Relaxed structures: Pm-3n Nb3Sn(100) on Pnna GeAsSe(001)

2 cells of Nb3Sn(100) on 1 of GeAsSe(001), with [010] along [100]; the film is strained by −3.7% and −3.8% in the plane and +3.0% along its normal. The learned potential PET-MAD placed the film on the substrate, for up to three pairs of terminations. DFT then relaxed up to 6 Å on each side of the interface, with the rest of the substrate held and the rest of the film rigid, and the same atoms of each slab alone.

The interface (16 As, 16 Ge, 30 Nb, 16 Se and 10 Sn atoms), relaxed in r2SCAN+rVV10:
88
Lattice="5.0911 0 0 0 10.1889 0 0 0 48" pbc="T T F"
Se 4.739 1.583 6.623
Se 2.9 8.609 6.621
As 2.148 4.232 6.899
As 0.402 5.965 6.898
Ge 3.823 0 8.106
Ge 1.03 2.556 8.297
Ge 1.521 7.64 8.299
Ge 3.821 5.096 8.502
As 2.145 0.879 9.698
As 0.406 9.315 9.703
Se 4.718 3.491 9.977
Se 2.925 6.698 9.977
Se 2.181 3.502 12.6
Se 0.365 6.687 12.6
As 4.691 0.873 12.835
As 2.945 9.316 12.835
Ge 1.273 5.094 14.086
Ge 3.595 2.547 14.262
Ge 4.041 7.642 14.262
Ge 1.273 0 14.437
As 4.691 4.222 15.688
As 2.945 5.967 15.688
Se 2.181 1.592 15.923
Se 0.365 8.597 15.923
Se 4.726 1.592 18.522
Se 2.91 8.597 18.522
As 2.146 4.222 18.757
As 0.4 5.967 18.757
Ge 3.818 0 20.008
Ge 1.05 2.547 20.183
Ge 1.496 7.642 20.183
Ge 3.818 5.094 20.359
As 2.146 0.873 21.61
As 0.4 9.316 21.61
Se 4.726 3.502 21.845
Se 2.91 6.687 21.845
As 2.973 9.237 24.388
Se 2.275 3.682 24.546
Se 0.153 6.505 24.474
As 4.601 0.878 24.654
Ge 1.515 0.25 25.943
Ge 1.867 5.622 25.858
Ge 3.682 7.471 25.982
Ge 3.155 2.246 26.225
Se 1.377 8.432 27.6
As 3.992 5.536 28.13
As 1.347 4.312 28.166
Se 4.071 0.409 28.325
Nb 3.961 7.982 28.733
Nb 3.914 2.969 28.78
Sn 1.398 2.762 30.503
Nb 2.692 5.339 30.461
Nb 0.129 5.35 30.506
Sn 1.411 7.882 30.456
Nb 0.111 0.269 30.629
Nb 2.703 0.268 30.578
Nb 3.941 2.807 31.744
Nb 3.954 7.928 31.693
Nb 1.397 4.061 33.136
Sn 3.943 0.261 33.237
Nb 1.401 1.579 33.184
Sn 3.939 5.371 33.177
Nb 1.393 6.667 33.16
Nb 1.404 9.121 33.166
Nb 3.945 2.817 34.53
Nb 3.952 7.905 34.536
Nb 0.1 0.269 35.899
Nb 2.7 0.268 35.898
Sn 1.401 2.816 35.898
Nb 0.1 5.363 35.899
Nb 2.7 5.362 35.898
Sn 1.401 7.91 35.898
Nb 3.945 2.813 37.261
Nb 3.945 7.907 37.261
Sn 3.947 0.266 38.525
Sn 3.947 5.36 38.525
Nb 1.4 1.562 38.648
Nb 1.4 6.656 38.648
Nb 1.4 4.066 38.652
Nb 1.4 9.161 38.652
Nb 3.941 2.812 40.033
Nb 3.941 7.906 40.033
Nb 0.045 0.263 41.138
Nb 2.75 0.264 41.132
Nb 0.045 5.357 41.138
Nb 2.75 5.358 41.132
Sn 1.395 2.812 41.418
Sn 1.395 7.906 41.418

The strained slab of Pm-3n Nb3Sn(100) alone (30 Nb and 10 Sn atoms), relaxed in r2SCAN+rVV10:
40
Lattice="5.0911 0 0 0 10.1889 0 0 0 25.6" pbc="T T F"
Nb 3.945 2.829 6.682
Nb 3.945 7.923 6.682
Sn 1.399 2.829 7.836
Sn 1.399 7.923 7.836
Nb 0.054 0.282 7.996
Nb 2.745 0.281 7.996
Nb 0.054 5.376 7.996
Nb 2.745 5.376 7.996
Nb 3.945 2.829 9.233
Nb 3.945 7.923 9.233
Nb 1.399 1.594 10.62
Nb 1.399 4.063 10.62
Nb 1.399 6.689 10.62
Nb 1.399 9.158 10.62
Sn 3.945 0.282 10.688
Sn 3.945 5.376 10.688
Nb 3.945 2.83 12.028
Nb 3.945 7.924 12.028
Nb 0.099 0.283 13.373
Nb 2.699 0.282 13.373
Sn 1.4 2.83 13.373
Nb 0.099 5.377 13.373
Nb 2.699 5.376 13.373
Sn 1.4 7.924 13.373
Nb 3.944 2.827 14.735
Nb 3.944 7.921 14.735
Sn 3.946 0.28 15.999
Sn 3.946 5.375 15.999
Nb 1.4 1.576 16.122
Nb 1.399 4.08 16.126
Nb 1.4 6.67 16.122
Nb 1.399 9.175 16.126
Nb 3.941 2.826 17.507
Nb 3.941 7.921 17.507
Nb 0.044 0.277 18.612
Nb 2.749 0.278 18.606
Nb 0.044 5.371 18.612
Nb 2.749 5.373 18.606
Sn 1.395 2.826 18.892
Sn 1.395 7.921 18.892

The interface (16 As, 16 Ge, 30 Nb, 16 Se and 10 Sn atoms), relaxed in r2SCAN+rVV10:
88
Lattice="5.0911 0 0 0 10.1889 0 0 0 50.4" pbc="T T F"
Se 4.739 1.583 7.479
Se 2.9 8.609 7.477
As 2.148 4.232 7.755
As 0.402 5.965 7.753
Ge 3.823 0 8.961
Ge 1.03 2.556 9.153
Ge 1.521 7.64 9.155
Ge 3.821 5.096 9.357
As 2.145 0.879 10.553
As 0.406 9.315 10.559
Se 4.718 3.491 10.833
Se 2.925 6.698 10.832
Se 2.181 3.502 13.456
Se 0.365 6.687 13.456
As 4.691 0.873 13.691
As 2.945 9.316 13.691
Ge 1.273 5.094 14.942
Ge 3.595 2.547 15.117
Ge 4.041 7.642 15.117
Ge 1.273 0 15.293
As 4.691 4.222 16.544
As 2.945 5.967 16.544
Se 2.181 1.592 16.778
Se 0.365 8.597 16.778
Se 4.726 1.592 19.377
Se 2.91 8.597 19.377
As 2.146 4.222 19.612
As 0.4 5.967 19.612
Ge 3.818 0 20.863
Ge 1.05 2.547 21.039
Ge 1.496 7.642 21.039
Ge 3.818 5.094 21.214
As 2.146 0.873 22.465
As 0.4 9.316 22.465
Se 4.726 3.502 22.7
Se 2.91 6.687 22.7
Se 0.278 6.6 25.181
As 2.925 9.41 25.421
Se 2.542 3.768 25.472
As 4.636 0.98 25.691
Ge 3.642 7.37 26.65
Ge 1.667 5.538 26.85
Ge 1.232 10.058 27.058
Ge 3.564 2.589 27.29
Se 0.24 8.246 28.407
As 0.223 3.979 28.458
Se 2.212 0.773 29.149
As 3.647 5.749 29.509
Nb 0.519 9.647 30.838
Nb 0.619 2.007 30.893
Nb 0.572 7.081 30.873
Sn 3.175 3.256 30.998
Nb 0.634 4.563 30.987
Sn 3.083 8.396 31.033
Nb 3.147 0.74 32.158
Nb 3.124 5.832 32.185
Sn 0.589 0.74 33.588
Nb 1.894 3.284 33.625
Nb 4.375 3.301 33.644
Sn 0.588 5.847 33.626
Nb 4.357 8.383 33.633
Nb 1.878 8.385 33.659
Nb 3.136 0.736 34.947
Nb 3.133 5.833 34.953
Nb 0.577 1.988 36.334
Sn 3.125 3.288 36.335
Nb 0.582 4.587 36.334
Nb 0.577 7.082 36.334
Sn 3.125 8.382 36.335
Nb 0.582 9.681 36.334
Nb 3.125 0.74 37.696
Nb 3.125 5.835 37.696
Sn 0.581 0.74 38.996
Sn 0.581 5.834 38.996
Nb 1.879 3.286 39.08
Nb 4.369 3.286 39.08
Nb 1.879 8.381 39.08
Nb 4.369 8.381 39.08
Nb 3.124 0.737 40.471
Nb 3.124 5.832 40.471
Nb 0.575 1.93 41.7
Nb 0.574 4.639 41.691
Nb 0.575 7.024 41.7
Nb 0.574 9.734 41.691
Sn 3.12 3.282 41.894
Sn 3.12 8.376 41.894
Nb 3.106 0.735 43.005
Nb 3.106 5.829 43.005

The strained slab of Pm-3n Nb3Sn(100) alone (30 Nb and 10 Sn atoms), relaxed in r2SCAN+rVV10:
40
Lattice="5.0911 0 0 0 10.1889 0 0 0 25.6" pbc="T T F"
Sn 3.162 3.612 6.641
Sn 3.162 8.707 6.641
Nb 0.616 2.284 6.983
Nb 0.617 4.947 6.976
Nb 0.616 7.379 6.983
Nb 0.617 10.042 6.976
Nb 3.163 1.064 8.05
Nb 3.162 6.159 8.051
Nb 1.921 3.611 9.465
Nb 4.404 3.612 9.464
Nb 1.921 8.706 9.465
Nb 4.404 8.706 9.464
Sn 0.617 1.064 9.589
Sn 0.617 6.158 9.589
Nb 3.163 1.066 10.873
Nb 3.163 6.161 10.873
Nb 0.614 2.313 12.219
Sn 3.162 3.613 12.22
Nb 0.618 4.912 12.22
Nb 0.614 7.408 12.219
Sn 3.162 8.708 12.22
Nb 0.618 10.007 12.22
Nb 3.162 1.066 13.581
Nb 3.162 6.16 13.581
Sn 0.618 1.065 14.881
Sn 0.618 6.16 14.881
Nb 1.916 3.612 14.965
Nb 4.406 3.612 14.965
Nb 1.916 8.706 14.965
Nb 4.406 8.706 14.965
Nb 3.161 1.063 16.356
Nb 3.161 6.157 16.356
Nb 0.611 2.255 17.585
Nb 0.611 4.965 17.576
Nb 0.611 7.35 17.585
Nb 0.611 10.059 17.576
Sn 3.156 3.608 17.779
Sn 3.156 8.702 17.779
Nb 3.143 1.061 18.89
Nb 3.143 6.155 18.89
